Relaxed structures from a DFT study of an O vacancy in amorphous In-Zn oxide (In:Zn = 2:1)

They can include metastable forms and reference structures, such as a clean host or a free molecule. Learned potentials proposed many of the starting structures, and made any amorphous part.

A periodic cell (In48O95Zn24, charge +2), relaxed in r2SCAN:
167
Lattice="13.0295 0 0 0 13.0295 0 0 0 13.0295" pbc="T T T"
In 7.011 11.52 0.04
O 6.7 6.077 0.222
In 8.972 6.309 0.205
O 0.342 11.592 0.205
O 0.019 2.493 0.326
O 9.579 2.7 0.392
O 10.997 5.515 0.367
O 0.392 6.795 0.583
Zn 1.788 5.372 0.677
In 2.072 2.316 0.793
O 3.259 6.72 0.801
In 7.885 1.558 1.011
In 6.285 8.099 0.996
O 10.48 8.536 0.986
In 12.108 10.103 1.013
Zn 2.095 11.742 1.014
O 4.174 1.981 1.093
O 5.538 10.186 1.056
In 12.451 0.307 1.316
In 11.28 3.54 1.314
Zn 4.722 0.117 1.37
In 1.791 8.298 1.439
In 6.852 4.466 1.532
O 6.706 12.761 1.685
O 1.544 0.524 1.791
In 11.748 6.85 1.869
O 2.192 4.058 2.016
O 8.719 5.24 2.02
O 2.398 10.214 2.284
O 11.573 11.649 2.27
O 7.81 8.203 2.375
O 12.87 8.738 2.41
O 11.739 1.88 2.506
O 6.678 2.554 2.475
Zn 9.516 9 2.631
Zn 4.704 2.829 2.74
In 3.858 6.356 2.776
O 5.273 4.797 2.858
O 5.112 8.065 2.948
In 4.495 10.323 2.939
O 8.776 0.784 3.034
O 11.569 4.914 2.988
O 4.131 12.425 3.025
O 2.018 7.192 3.318
Zn 2.561 0.432 3.525
In 7.669 11.989 3.463
O 10.52 7.513 3.579
O 9.166 10.53 3.837
Zn 2.373 3.872 3.931
In 9.386 5.612 3.919
In 10.456 1.649 4.041
O 3.35 2.211 4.003
Zn 10.998 11.387 4.038
Zn 1.778 10.717 4.136
In 6.856 8.401 4.204
O 6.283 10.511 4.155
In 7.396 1.996 4.35
In 12.313 8.505 4.439
O 9.058 3.262 4.476
O 1.341 12.536 4.742
O 3.602 5.462 4.761
O 7.374 6.267 4.777
In 12.266 4.534 4.94
O 3.659 10.417 4.931
In 5.637 5.055 5.041
O 11.185 13.008 5.035
O 7.014 0.088 5.159
In 1.808 6.522 5.3
O 5.892 3.03 5.378
O 12.732 6.671 5.369
O 0.979 9.38 5.355
O 1.288 4.348 5.482
O 11.283 9.996 5.504
Zn 5.177 11.728 5.521
Zn 12.933 0.671 5.633
O 11.603 2.677 5.592
Zn 4.31 1.915 5.663
O 10.396 5.361 5.751
Zn 9.298 9.891 5.803
O 7.779 8.624 6.111
O 4.136 0.144 6.317
In 3.012 9.262 6.496
Zn 2.322 12.623 6.496
In 9.664 3.43 6.553
O 1.267 1.493 6.778
Zn 10.642 12.714 6.936
O 7.838 4.319 7
In 7.702 6.411 6.968
In 11.352 6.717 7.143
In 12.903 10.316 7.114
O 9.196 11.33 7.148
O 9.362 1.187 7.16
O 5.616 5.663 7.162
O 2.295 7.35 7.153
In 7.588 12.912 7.232
In 2.045 3.442 7.332
O 4.79 8.495 7.252
Zn 6.436 9.481 7.286
O 1.976 10.833 7.373
O 6 11.396 7.356
O 12.509 12.387 7.399
O 4.023 2.772 7.482
In 6.097 3.493 7.784
O 12.115 8.522 7.896
O 6.416 1.412 8.03
O 12.771 5.407 7.953
O 9.435 6.905 7.953
Zn 4.41 0.867 8.22
In 4.159 6.739 8.26
O 10.235 3.721 8.497
O 2.73 5.105 8.641
Zn 1.214 6.485 8.641
In 0.64 0.754 8.703
O 2.634 0.045 8.902
Zn 9.979 1.774 8.911
In 12.172 3.786 9.085
O 7.099 9.635 9.126
In 9.02 10.727 9.171
O 1.162 2.981 9.252
Zn 2.162 11.008 9.281
O 11.879 1.601 9.411
In 5.745 11.433 9.545
O 7.732 12.435 9.462
O 0.319 10.45 9.654
O 6.37 3.388 9.871
O 7.02 6.617 9.859
In 9.194 6.747 9.991
In 12.06 8.68 10.011
O 9.761 8.991 10.053
O 5.065 0.389 10.168
In 6.968 1.392 10.233
O 3.697 7.395 10.182
O 10.54 11.821 10.182
O 0.666 7.307 10.304
O 3.745 10.854 10.295
In 2.65 4.028 10.503
O 9.079 1.824 10.583
O 11.099 6.9 10.782
In 6.615 8.467 10.773
O 0.856 0.282 10.894
In 3.111 0.196 11.026
Zn 2.152 8.232 10.999
O 11.667 3.846 11.153
In 6.632 4.912 11.242
In 12.493 11.673 11.209
O 8.776 5.157 11.436
O 6.189 10.57 11.447
In 12.528 1.882 11.452
Zn 9.68 3.435 11.563
O 4.433 4.728 11.563
In 9.504 12.974 11.576
O 3 2.253 11.729
In 12.538 5.823 11.792
O 1.366 4.839 11.893
O 11.833 9.74 11.943
Zn 4.09 6.584 12.011
O 7.508 0.449 12.236
In 9.763 9.396 12.151
O 8.15 8.089 12.31
O 5.177 8.182 12.253
In 4.189 10.165 12.291
O 11.415 0.317 12.395
Zn 4.763 2.924 12.488
O 2.322 9.227 12.59
O 6.651 3.241 12.806
O 9.042 11.211 12.808
O 3.643 12.228 12.884

A periodic cell (In48O95Zn24, charge +2), relaxed in HSE06:
167
Lattice="13.0295 0 0 0 13.0295 0 0 0 13.0295" pbc="T T T"
In 7.013 11.518 0.048
In 8.954 6.254 0.182
O 0.334 11.591 0.213
O 0.024 2.533 0.314
O 6.717 6.131 0.257
O 9.575 2.723 0.407
O 10.986 5.526 0.361
O 0.378 6.795 0.594
Zn 1.779 5.38 0.679
In 2.062 2.32 0.797
O 3.272 6.718 0.827
In 7.902 1.566 1.032
O 10.477 8.583 0.985
In 12.109 10.103 1.018
Zn 2.093 11.74 1.016
O 4.163 1.99 1.083
In 6.173 8.081 1.083
O 5.501 10.183 1.071
Zn 4.717 0.12 1.347
In 12.44 0.295 1.319
In 11.29 3.546 1.307
In 1.787 8.289 1.447
In 6.84 4.488 1.535
O 6.705 12.745 1.686
O 1.522 0.537 1.776
In 11.723 6.865 1.854
O 2.188 4.053 2.013
O 8.695 5.268 2.035
O 2.393 10.198 2.288
O 11.573 11.646 2.263
O 7.757 8.276 2.367
O 12.863 8.734 2.411
O 11.716 1.872 2.477
O 6.687 2.565 2.466
Zn 9.492 9.008 2.622
Zn 4.704 2.835 2.731
In 3.836 6.341 2.803
O 5.27 4.806 2.861
O 8.769 0.789 3.029
O 11.564 4.919 2.981
O 5.09 8.049 2.999
In 4.479 10.347 2.951
O 4.087 12.42 2.979
O 2.005 7.174 3.327
Zn 2.545 0.443 3.511
In 7.652 12 3.475
O 10.509 7.512 3.558
O 9.144 10.549 3.835
Zn 2.365 3.861 3.937
In 9.385 5.623 3.919
In 10.459 1.659 4.026
O 3.354 2.209 4.003
Zn 10.976 11.398 4.03
Zn 1.777 10.701 4.144
In 6.85 8.418 4.222
O 6.264 10.524 4.158
In 7.398 2.005 4.341
In 12.307 8.491 4.439
O 9.058 3.248 4.48
O 1.351 12.531 4.739
O 3.598 5.453 4.767
O 7.367 6.268 4.794
In 12.247 4.559 4.939
O 3.656 10.401 4.943
O 11.185 13.025 5.021
In 5.632 5.056 5.05
O 7.038 0.107 5.164
In 1.792 6.505 5.301
O 5.893 3.035 5.356
O 12.719 6.668 5.377
O 0.966 9.372 5.355
O 1.274 4.344 5.49
O 11.279 9.988 5.478
Zn 12.945 0.639 5.638
O 11.589 2.705 5.56
Zn 5.179 11.692 5.566
Zn 4.324 1.902 5.659
O 10.373 5.38 5.753
Zn 9.291 9.902 5.802
O 7.772 8.628 6.108
O 4.14 0.132 6.325
In 9.669 3.417 6.543
In 3.015 9.251 6.507
Zn 2.326 12.609 6.492
O 1.264 1.484 6.798
Zn 10.64 12.709 6.917
O 7.838 4.285 7.002
In 7.72 6.364 6.977
O 2.313 7.337 7.127
In 12.907 10.308 7.087
O 9.362 1.174 7.17
O 5.627 5.653 7.166
In 11.326 6.712 7.181
O 9.195 11.331 7.16
In 7.591 12.91 7.236
In 2.054 3.433 7.336
O 4.782 8.496 7.278
Zn 6.449 9.456 7.333
O 1.976 10.816 7.371
O 6.02 11.385 7.383
O 12.514 12.372 7.387
O 4.028 2.769 7.47
In 6.101 3.474 7.786
O 12.13 8.522 7.871
O 6.417 1.4 8.03
O 12.75 5.417 7.97
O 9.412 6.879 8
Zn 4.413 0.859 8.222
In 4.171 6.733 8.265
O 10.269 3.685 8.463
O 2.738 5.106 8.639
Zn 1.213 6.487 8.622
In 0.64 0.753 8.71
O 2.627 0.046 8.931
Zn 10 1.764 8.916
In 12.178 3.789 9.093
O 1.169 3.001 9.24
O 7.124 9.63 9.17
In 9.04 10.757 9.182
Zn 2.173 11.019 9.282
O 11.904 1.605 9.425
O 7.724 12.429 9.47
In 5.756 11.417 9.568
O 0.329 10.468 9.673
O 6.364 3.358 9.868
O 6.985 6.602 9.86
In 12.09 8.694 9.987
O 9.865 9.054 9.997
In 9.173 6.826 10.058
O 5.068 0.374 10.175
In 6.974 1.372 10.223
O 3.74 7.39 10.188
O 10.548 11.86 10.202
O 0.692 7.342 10.275
O 3.772 10.805 10.276
In 2.635 4.053 10.505
O 9.075 1.804 10.581
O 11.132 6.896 10.728
In 6.6 8.443 10.781
O 0.85 0.291 10.904
In 3.108 0.231 11.031
Zn 2.183 8.236 10.984
O 11.676 3.842 11.149
In 6.636 4.897 11.209
In 12.498 11.675 11.216
O 8.762 5.13 11.415
In 12.525 1.88 11.463
O 4.437 4.734 11.545
O 6.188 10.563 11.475
Zn 9.676 3.422 11.556
In 9.51 12.976 11.598
O 2.979 2.276 11.729
In 12.528 5.839 11.786
O 1.366 4.895 11.875
O 11.859 9.743 11.95
Zn 4.11 6.585 12.024
O 8.343 7.939 12.043
In 9.808 9.392 12.114
O 7.531 0.457 12.269
O 5.207 8.186 12.28
In 4.191 10.172 12.288
O 11.414 0.332 12.415
Zn 4.75 2.957 12.493
O 2.358 9.197 12.604
O 6.636 3.296 12.814
O 9.018 11.172 12.758
O 3.624 12.231 12.856

A periodic cell (In48O95Zn24, charge +2), relaxed in r2SCAN:
167
Lattice="13.0295 0 0 0 13.0295 0 0 0 13.0295" pbc="T T T"
In 6.99 11.497 0.058
In 9.003 6.39 0.235
O 0.363 11.63 0.219
O 0.022 2.484 0.342
O 6.73 6.144 0.254
O 9.571 2.668 0.403
O 11.022 5.448 0.361
O 0.384 6.791 0.594
Zn 1.779 5.377 0.682
In 2.079 2.329 0.798
O 3.262 6.732 0.818
O 10.278 8.265 0.903
In 7.872 1.554 1.028
In 12.133 10.152 1.021
O 4.18 1.996 1.096
In 6.126 8.065 1.093
O 5.482 10.181 1.087
Zn 2.109 11.771 1.051
In 12.459 0.334 1.328
In 11.263 3.53 1.328
Zn 4.718 0.13 1.374
In 1.761 8.297 1.437
In 6.872 4.496 1.531
O 6.691 12.746 1.699
O 1.545 0.549 1.813
In 11.723 6.806 1.867
O 2.218 4.075 2.027
O 8.736 5.259 2.033
O 2.353 10.209 2.299
O 11.55 11.666 2.269
O 7.722 8.248 2.371
O 12.782 8.732 2.38
O 11.733 1.885 2.529
O 6.68 2.574 2.477
Zn 9.476 8.944 2.597
Zn 4.703 2.857 2.74
In 3.799 6.323 2.8
O 5.28 4.819 2.859
O 8.757 0.772 3.048
O 11.551 4.904 3.017
O 5.041 8.055 3.021
In 4.457 10.333 2.971
O 4.087 12.424 3.007
O 1.953 7.175 3.315
Zn 2.544 0.447 3.549
In 7.656 11.97 3.474
O 10.492 7.509 3.584
O 9.154 10.497 3.807
Zn 2.35 3.861 3.95
In 9.368 5.604 3.949
O 3.35 2.217 4.006
Zn 10.967 11.379 4.036
In 10.437 1.643 4.051
Zn 1.744 10.729 4.149
In 6.83 8.4 4.242
O 6.255 10.511 4.181
In 7.376 1.989 4.354
In 12.28 8.486 4.438
O 9.042 3.252 4.493
O 3.579 5.455 4.774
O 7.368 6.275 4.813
O 1.316 12.547 4.754
In 12.243 4.531 4.972
In 5.63 5.06 5.044
O 3.625 10.441 4.951
O 11.168 12.997 5.036
O 6.998 0.08 5.167
In 1.776 6.521 5.308
O 0.956 9.368 5.337
O 5.876 3.031 5.377
O 12.703 6.665 5.384
O 1.27 4.343 5.497
O 11.262 9.989 5.503
Zn 5.17 11.726 5.549
Zn 12.908 0.693 5.643
O 11.594 2.659 5.604
Zn 4.298 1.917 5.673
O 10.374 5.352 5.784
Zn 9.284 9.883 5.802
O 7.774 8.631 6.13
O 4.117 0.145 6.324
In 3.006 9.259 6.505
Zn 2.303 12.62 6.506
In 9.642 3.411 6.571
O 1.254 1.493 6.791
Zn 10.633 12.713 6.938
O 7.819 4.304 7.019
In 7.68 6.393 7.041
In 12.886 10.307 7.083
O 9.182 11.333 7.143
O 9.351 1.179 7.177
O 5.593 5.644 7.156
In 11.32 6.709 7.184
O 2.297 7.347 7.15
O 4.793 8.494 7.244
In 7.576 12.91 7.24
In 2.031 3.446 7.347
Zn 6.441 9.484 7.309
O 1.951 10.819 7.38
O 5.984 11.396 7.381
O 12.496 12.374 7.406
O 4.006 2.768 7.494
In 6.075 3.487 7.799
O 12.764 5.391 7.946
O 12.181 8.492 7.883
O 6.4 1.406 8.036
O 9.413 6.91 8.012
Zn 4.4 0.857 8.227
In 4.164 6.735 8.261
O 10.225 3.696 8.505
Zn 1.193 6.493 8.623
In 0.628 0.75 8.711
O 2.725 5.119 8.66
O 2.621 0.034 8.907
Zn 9.97 1.758 8.937
In 12.159 3.781 9.091
O 7.114 9.629 9.148
In 9.035 10.753 9.176
O 1.157 2.983 9.263
Zn 2.147 11.008 9.289
O 11.874 1.593 9.421
O 7.722 12.434 9.47
In 5.743 11.427 9.567
O 0.316 10.452 9.71
O 6.95 6.577 9.773
O 6.338 3.372 9.889
In 12.099 8.677 10.006
O 9.908 9.066 9.984
In 9.156 6.841 10.073
O 5.054 0.382 10.176
In 6.96 1.385 10.24
O 3.79 7.453 10.183
O 10.536 11.864 10.215
O 0.713 7.317 10.3
O 3.733 10.843 10.3
In 2.645 4.03 10.51
O 9.063 1.826 10.607
O 11.133 6.892 10.744
In 6.5 8.417 10.722
O 0.851 0.292 10.904
In 3.099 0.204 11.031
Zn 2.198 8.249 10.975
O 11.66 3.832 11.154
In 6.646 4.92 11.23
In 12.482 11.686 11.232
In 12.519 1.884 11.463
O 8.77 5.175 11.469
O 6.162 10.552 11.466
Zn 9.661 3.454 11.584
O 4.434 4.743 11.567
In 9.493 12.983 11.621
O 3.004 2.262 11.735
In 12.527 5.809 11.797
O 1.362 4.837 11.904
O 8.265 7.96 11.928
Zn 4.084 6.583 12.023
O 11.824 9.744 12.024
In 9.761 9.383 12.108
O 7.492 0.433 12.258
O 5.16 8.185 12.291
In 4.166 10.181 12.308
O 11.41 0.321 12.423
Zn 4.768 2.941 12.489
O 2.311 9.219 12.592
O 6.65 3.276 12.812
O 9.021 11.167 12.823
O 3.635 12.244 12.889

A periodic cell (In48O95Zn24, charge +2), relaxed in HSE06:
167
Lattice="13.0295 0 0 0 13.0295 0 0 0 13.0295" pbc="T T T"
In 6.993 11.499 0.061
In 8.998 6.382 0.234
O 0.407 11.674 0.21
O 0.022 2.479 0.325
O 6.741 6.173 0.28
O 9.571 2.672 0.417
O 11.031 5.42 0.36
O 0.375 6.785 0.603
Zn 1.774 5.375 0.679
In 2.076 2.328 0.788
O 3.268 6.716 0.829
O 10.215 8.172 0.896
In 7.89 1.555 1.046
In 12.235 10.202 1.036
O 4.177 2.003 1.082
In 6.114 8.076 1.096
O 5.464 10.178 1.079
Zn 2.149 11.799 1.087
Zn 4.725 0.136 1.342
In 12.468 0.359 1.318
In 11.265 3.53 1.329
In 1.766 8.271 1.437
In 6.87 4.511 1.533
O 6.692 12.736 1.702
O 1.533 0.579 1.819
In 11.704 6.803 1.846
O 2.2 4.056 2.016
O 8.721 5.275 2.045
O 2.339 10.177 2.296
O 11.598 11.687 2.266
O 7.684 8.302 2.39
O 12.762 8.726 2.366
O 11.718 1.89 2.517
O 6.692 2.579 2.469
Zn 9.462 8.92 2.596
Zn 4.707 2.863 2.725
In 3.81 6.329 2.805
O 5.282 4.824 2.858
O 4.002 12.385 2.913
O 8.763 0.778 3.046
O 11.544 4.911 3.018
O 5.037 8.056 3.025
In 4.449 10.33 2.962
O 1.959 7.158 3.316
In 7.65 11.982 3.48
Zn 2.538 0.464 3.551
O 10.498 7.505 3.577
O 9.148 10.519 3.792
Zn 2.351 3.853 3.942
In 9.372 5.61 3.943
O 3.368 2.218 4.008
Zn 10.953 11.399 4.015
In 10.446 1.657 4.051
In 6.81 8.416 4.248
O 6.238 10.533 4.173
Zn 1.761 10.707 4.15
In 7.386 1.997 4.344
In 12.276 8.473 4.423
O 9.044 3.243 4.5
O 3.583 5.453 4.764
O 7.355 6.274 4.821
O 1.345 12.528 4.764
In 12.231 4.553 4.97
O 3.634 10.405 4.956
O 11.173 13.014 5.03
In 5.624 5.056 5.051
O 7.031 0.097 5.169
In 1.773 6.503 5.298
O 0.941 9.359 5.328
O 5.89 3.037 5.36
O 12.703 6.666 5.388
O 1.264 4.339 5.496
O 11.262 9.983 5.465
Zn 12.933 0.629 5.645
O 11.57 2.701 5.591
Zn 5.175 11.686 5.582
Zn 4.326 1.907 5.67
O 10.355 5.379 5.781
Zn 9.277 9.901 5.793
O 7.758 8.642 6.115
O 4.128 0.131 6.318
In 3.004 9.245 6.515
Zn 2.317 12.599 6.526
In 9.649 3.412 6.565
O 1.247 1.483 6.8
Zn 10.63 12.708 6.93
O 7.823 4.287 7.025
In 7.7 6.362 7.017
In 12.877 10.292 7.035
O 2.305 7.332 7.123
O 9.353 1.17 7.189
O 5.605 5.644 7.166
In 11.306 6.719 7.195
O 9.185 11.326 7.163
In 7.582 12.911 7.245
In 2.044 3.429 7.34
O 4.777 8.496 7.279
Zn 6.444 9.465 7.346
O 1.937 10.786 7.385
O 6.004 11.392 7.399
O 12.502 12.347 7.4
O 4.018 2.766 7.48
In 6.088 3.48 7.808
O 12.137 8.522 7.876
O 6.41 1.405 8.035
O 12.731 5.415 7.97
O 9.397 6.898 8.028
Zn 4.41 0.855 8.222
In 4.162 6.728 8.267
O 10.244 3.686 8.483
O 2.726 5.106 8.644
Zn 1.2 6.481 8.619
In 0.626 0.751 8.71
O 2.613 0.029 8.908
Zn 9.976 1.765 8.943
In 12.163 3.779 9.083
O 1.158 2.998 9.241
O 7.126 9.637 9.176
In 9.044 10.767 9.196
Zn 2.14 11.006 9.294
O 11.888 1.599 9.416
O 7.718 12.433 9.476
In 5.748 11.425 9.581
O 6.947 6.582 9.821
O 0.329 10.434 9.783
O 6.364 3.362 9.888
In 12.089 8.688 10.002
O 9.926 9.095 10.007
In 9.154 6.848 10.089
O 5.056 0.382 10.17
In 6.969 1.375 10.234
O 3.732 7.412 10.179
O 10.538 11.879 10.23
O 0.682 7.325 10.277
O 3.747 10.826 10.284
In 2.628 4.046 10.507
O 9.063 1.813 10.613
O 11.119 6.92 10.779
In 6.537 8.431 10.75
O 0.842 0.299 10.886
In 3.097 0.221 11.022
Zn 2.164 8.242 10.977
O 11.667 3.827 11.136
In 6.651 4.914 11.224
In 12.482 11.692 11.244
In 12.511 1.879 11.456
O 4.431 4.742 11.542
O 8.768 5.177 11.477
O 6.157 10.567 11.48
Zn 9.657 3.45 11.595
In 9.498 12.979 11.635
O 2.985 2.272 11.726
In 12.51 5.807 11.795
O 1.353 4.865 11.886
O 8.286 7.964 11.909
Zn 4.091 6.587 12.014
In 9.782 9.368 12.139
O 11.818 9.77 12.086
O 7.513 0.441 12.283
O 5.171 8.191 12.279
In 4.16 10.18 12.293
O 11.411 0.326 12.427
Zn 4.757 2.968 12.486
O 2.33 9.192 12.604
O 6.639 3.319 12.818
O 9.005 11.149 12.805
O 3.632 12.248 12.854

A periodic cell (In48O95Zn24, charge +2), relaxed in r2SCAN:
167
Lattice="13.0295 0 0 0 13.0295 0 0 0 13.0295" pbc="T T T"
In 7.047 11.481 0.032
In 9.059 6.284 0.094
O 6.738 6.035 0.197
O 0.362 11.626 0.185
O 13.022 2.426 0.374
O 11.045 5.448 0.427
O 9.586 2.618 0.5
O 0.401 6.797 0.619
Zn 1.798 5.375 0.683
In 2.091 2.323 0.784
O 3.275 6.711 0.766
In 7.779 1.588 0.879
In 6.365 8.086 0.926
O 10.522 8.558 0.988
In 12.126 10.143 1.024
O 5.563 10.164 1.025
Zn 2.117 11.74 0.973
O 4.216 1.952 1.092
Zn 4.739 0.072 1.335
In 12.489 0.384 1.293
In 11.268 3.525 1.447
In 1.806 8.309 1.44
In 6.928 4.471 1.559
O 6.814 12.774 1.68
O 1.605 0.525 1.798
In 11.767 6.85 1.909
O 2.225 4.051 2.014
O 8.771 5.292 1.988
O 11.563 11.745 2.188
O 2.416 10.233 2.27
O 7.817 8.263 2.384
O 12.89 8.787 2.427
O 6.805 2.52 2.524
O 11.745 1.883 2.638
Zn 9.531 9.022 2.621
Zn 4.793 2.792 2.726
In 3.899 6.317 2.723
O 5.325 4.757 2.847
O 5.133 8.038 2.886
In 4.501 10.269 2.912
O 4.25 12.394 3.029
O 11.546 4.913 3.106
O 2.113 7.257 3.3
O 8.996 0.568 3.423
Zn 2.677 0.425 3.504
O 10.524 7.538 3.542
In 7.562 11.962 3.524
Zn 10.469 12.029 3.656
Zn 2.382 3.822 3.927
In 9.389 5.652 3.912
O 9.207 10.542 3.891
O 3.44 2.207 4.003
Zn 1.787 10.694 4.121
In 6.831 8.354 4.186
O 6.261 10.46 4.172
In 10.583 1.838 4.301
In 7.482 1.955 4.415
In 12.245 8.612 4.432
O 9.05 3.328 4.567
O 3.612 5.429 4.701
O 1.521 12.515 4.746
O 7.349 6.261 4.791
O 3.665 10.358 4.918
In 5.634 5.04 5.05
O 11.279 0.015 5.085
In 12.245 4.693 5.14
O 6.889 0.084 5.189
In 1.836 6.505 5.231
O 12.785 6.758 5.29
O 5.978 3.039 5.438
O 0.808 9.568 5.377
O 1.3 4.338 5.468
Zn 5.151 11.719 5.527
Zn 0.047 0.376 5.637
Zn 4.38 1.922 5.677
O 10.309 5.541 5.782
Zn 9.277 9.857 5.829
O 11.501 2.913 5.905
O 7.69 8.621 6.112
O 11.064 9.162 6.084
O 4.164 0.159 6.341
In 3.049 9.252 6.514
Zn 2.39 12.58 6.581
In 9.61 3.647 6.684
O 1.246 1.458 6.77
In 7.616 6.546 7.021
In 11.241 7.089 6.991
Zn 10.659 12.755 6.96
O 2.278 7.363 7.076
O 9.198 11.387 7.095
O 9.365 1.264 7.17
O 7.813 4.463 7.204
O 5.533 5.676 7.162
In 7.577 12.927 7.231
In 2.021 3.431 7.321
Zn 6.406 9.492 7.313
In 12.953 10.204 7.314
O 4.772 8.493 7.378
O 2.031 10.793 7.422
O 5.986 11.396 7.373
O 12.516 12.292 7.417
O 4.008 2.783 7.49
In 6.054 3.536 7.828
O 12.585 5.429 7.774
O 6.434 1.45 8.027
O 9.398 7.015 7.994
O 12.59 8.262 8.115
Zn 4.422 0.873 8.233
In 4.038 6.71 8.274
Zn 0.956 6.629 8.505
O 2.577 5.138 8.617
In 0.617 0.762 8.687
O 10.082 3.986 8.744
O 2.622 0.037 8.893
Zn 9.943 1.803 8.924
In 12.159 3.839 9.017
O 7.191 9.623 9.105
In 9.093 10.777 9.135
O 11.847 1.703 9.307
O 1.133 2.984 9.254
Zn 2.183 10.982 9.331
O 7.751 12.441 9.43
In 5.789 11.399 9.558
In 9.363 5.884 9.716
O 0.338 10.416 9.671
O 7.155 6.46 9.85
O 6.318 3.359 9.916
O 9.912 9.146 10.049
O 5.07 0.371 10.14
In 11.992 8.573 10.12
O 10.602 11.963 10.095
In 6.962 1.375 10.209
O 3.562 7.332 10.202
O 3.786 10.864 10.297
O 0.561 7.15 10.428
In 2.593 4.073 10.495
O 9.072 1.806 10.599
In 6.858 8.362 10.708
O 0.829 0.304 10.848
O 10.896 6.794 10.895
In 3.127 0.184 11.013
O 11.67 3.824 11.131
Zn 2.042 8.141 11.06
In 12.491 11.674 11.19
In 6.597 4.888 11.277
In 12.557 1.91 11.423
O 6.265 10.525 11.427
O 8.753 4.934 11.513
O 4.396 4.714 11.566
In 9.525 12.956 11.57
O 2.978 2.237 11.724
Zn 9.745 3.291 11.684
In 12.506 5.773 11.83
O 1.308 4.706 11.973
Zn 4.108 6.602 11.986
O 11.879 9.743 11.971
O 5.293 8.137 12.136
In 9.796 9.367 12.141
O 7.481 0.404 12.179
In 4.254 10.092 12.23
O 11.427 0.354 12.366
O 8.163 8.11 12.412
Zn 4.727 2.921 12.472
O 2.362 9.202 12.584
O 9.084 11.206 12.783
O 6.622 3.203 12.86
O 3.682 12.195 12.86

A periodic cell (In48O95Zn24, charge +2), relaxed in HSE06:
167
Lattice="13.0295 0 0 0 13.0295 0 0 0 13.0295" pbc="T T T"
In 7.05 11.501 0.035
In 9.022 6.247 0.089
O 6.734 6.039 0.204
O 0.354 11.625 0.177
O 13.015 2.43 0.361
O 11.024 5.473 0.415
O 9.579 2.632 0.502
O 0.391 6.801 0.624
Zn 1.786 5.374 0.692
In 2.075 2.313 0.787
O 3.274 6.694 0.786
In 7.769 1.613 0.871
In 6.375 8.103 0.93
O 10.543 8.632 1.004
O 5.561 10.173 1.027
In 12.138 10.155 1.03
Zn 2.11 11.73 0.971
O 4.201 1.955 1.088
Zn 4.73 0.072 1.319
In 12.478 0.389 1.282
In 11.266 3.53 1.433
In 1.808 8.301 1.453
In 6.903 4.482 1.569
O 6.82 12.781 1.678
O 1.585 0.526 1.786
In 11.751 6.875 1.878
O 2.183 4.026 2.01
O 8.742 5.295 1.992
O 11.563 11.759 2.172
O 2.417 10.222 2.278
O 7.805 8.286 2.393
O 12.893 8.793 2.432
O 6.809 2.525 2.524
O 11.722 1.886 2.614
Zn 9.526 9.03 2.63
Zn 4.79 2.786 2.724
In 3.908 6.339 2.737
O 5.306 4.759 2.846
O 5.138 8.046 2.884
In 4.496 10.28 2.91
O 4.225 12.385 3
O 11.54 4.909 3.083
O 2.124 7.259 3.314
O 8.993 0.567 3.431
Zn 2.665 0.426 3.492
O 10.527 7.516 3.504
In 7.557 11.973 3.527
Zn 10.464 12.044 3.64
Zn 2.382 3.819 3.924
In 9.404 5.65 3.89
O 9.194 10.561 3.892
O 3.44 2.203 4.007
Zn 1.789 10.675 4.144
In 6.818 8.362 4.182
O 6.254 10.473 4.16
In 10.588 1.839 4.288
In 7.49 1.953 4.408
In 12.241 8.585 4.435
O 9.056 3.307 4.568
O 3.617 5.435 4.698
O 1.531 12.511 4.749
O 7.331 6.253 4.772
O 3.671 10.325 4.927
O 11.281 0.028 5.078
In 12.244 4.699 5.107
In 5.627 5.027 5.053
O 6.912 0.089 5.197
In 1.841 6.493 5.234
O 12.798 6.741 5.284
O 5.982 3.034 5.417
O 0.75 9.597 5.391
O 1.3 4.336 5.477
Zn 0.053 0.354 5.644
Zn 5.17 11.698 5.552
Zn 4.393 1.907 5.676
O 10.309 5.542 5.756
Zn 9.257 9.846 5.827
O 11.501 2.934 5.873
O 11.003 9.07 6.038
O 7.654 8.603 6.104
O 4.18 0.146 6.352
In 3.083 9.248 6.541
Zn 2.4 12.582 6.574
In 9.624 3.653 6.668
O 1.256 1.449 6.789
Zn 10.656 12.74 6.945
In 7.627 6.514 6.965
In 11.223 7.088 6.994
O 2.285 7.369 7.063
O 9.2 11.366 7.117
O 9.37 1.246 7.179
O 7.815 4.439 7.175
O 5.543 5.667 7.166
In 7.586 12.92 7.239
In 2.037 3.423 7.323
In 12.997 10.217 7.341
O 4.771 8.479 7.42
Zn 6.415 9.469 7.358
O 2.063 10.787 7.424
O 6.006 11.383 7.394
O 12.525 12.285 7.416
O 4.022 2.782 7.48
In 6.07 3.523 7.827
O 12.556 5.461 7.811
O 6.446 1.444 8.028
O 9.373 6.975 7.979
O 12.552 8.302 8.11
Zn 4.432 0.87 8.236
In 4.04 6.696 8.283
Zn 0.942 6.652 8.502
O 2.589 5.131 8.607
In 0.621 0.773 8.694
O 10.089 3.979 8.725
O 2.621 0.046 8.925
Zn 9.956 1.816 8.92
In 12.159 3.853 9.026
O 7.197 9.621 9.147
O 1.136 3.009 9.239
In 9.093 10.78 9.154
O 11.865 1.719 9.304
Zn 2.203 11.009 9.337
O 7.747 12.434 9.433
In 5.799 11.393 9.579
In 9.355 5.876 9.711
O 0.354 10.435 9.671
O 6.344 3.349 9.909
O 7.164 6.454 9.902
O 5.076 0.369 10.145
In 11.981 8.579 10.12
O 9.91 9.157 10.073
O 10.599 11.958 10.114
In 6.971 1.364 10.199
O 3.566 7.294 10.213
O 3.814 10.835 10.29
O 0.558 7.187 10.421
In 2.579 4.099 10.495
O 9.075 1.79 10.592
In 6.883 8.352 10.734
O 0.813 0.31 10.843
O 10.919 6.768 10.833
In 3.132 0.215 11.02
O 11.68 3.819 11.13
Zn 2.058 8.135 11.065
In 12.491 11.671 11.186
In 6.599 4.871 11.275
In 12.547 1.903 11.421
O 6.269 10.539 11.45
O 8.753 4.923 11.503
O 4.4 4.708 11.55
In 9.529 12.959 11.575
O 2.951 2.252 11.728
Zn 9.744 3.28 11.676
In 12.5 5.787 11.817
O 1.304 4.754 11.955
Zn 4.131 6.601 12.007
O 11.883 9.746 11.965
O 5.315 8.146 12.146
O 7.492 0.421 12.186
In 9.804 9.384 12.157
In 4.265 10.096 12.23
O 11.421 0.363 12.367
O 8.197 8.097 12.427
Zn 4.706 2.943 12.482
O 2.397 9.181 12.605
O 9.069 11.212 12.766
O 3.664 12.2 12.839
O 6.608 3.223 12.877
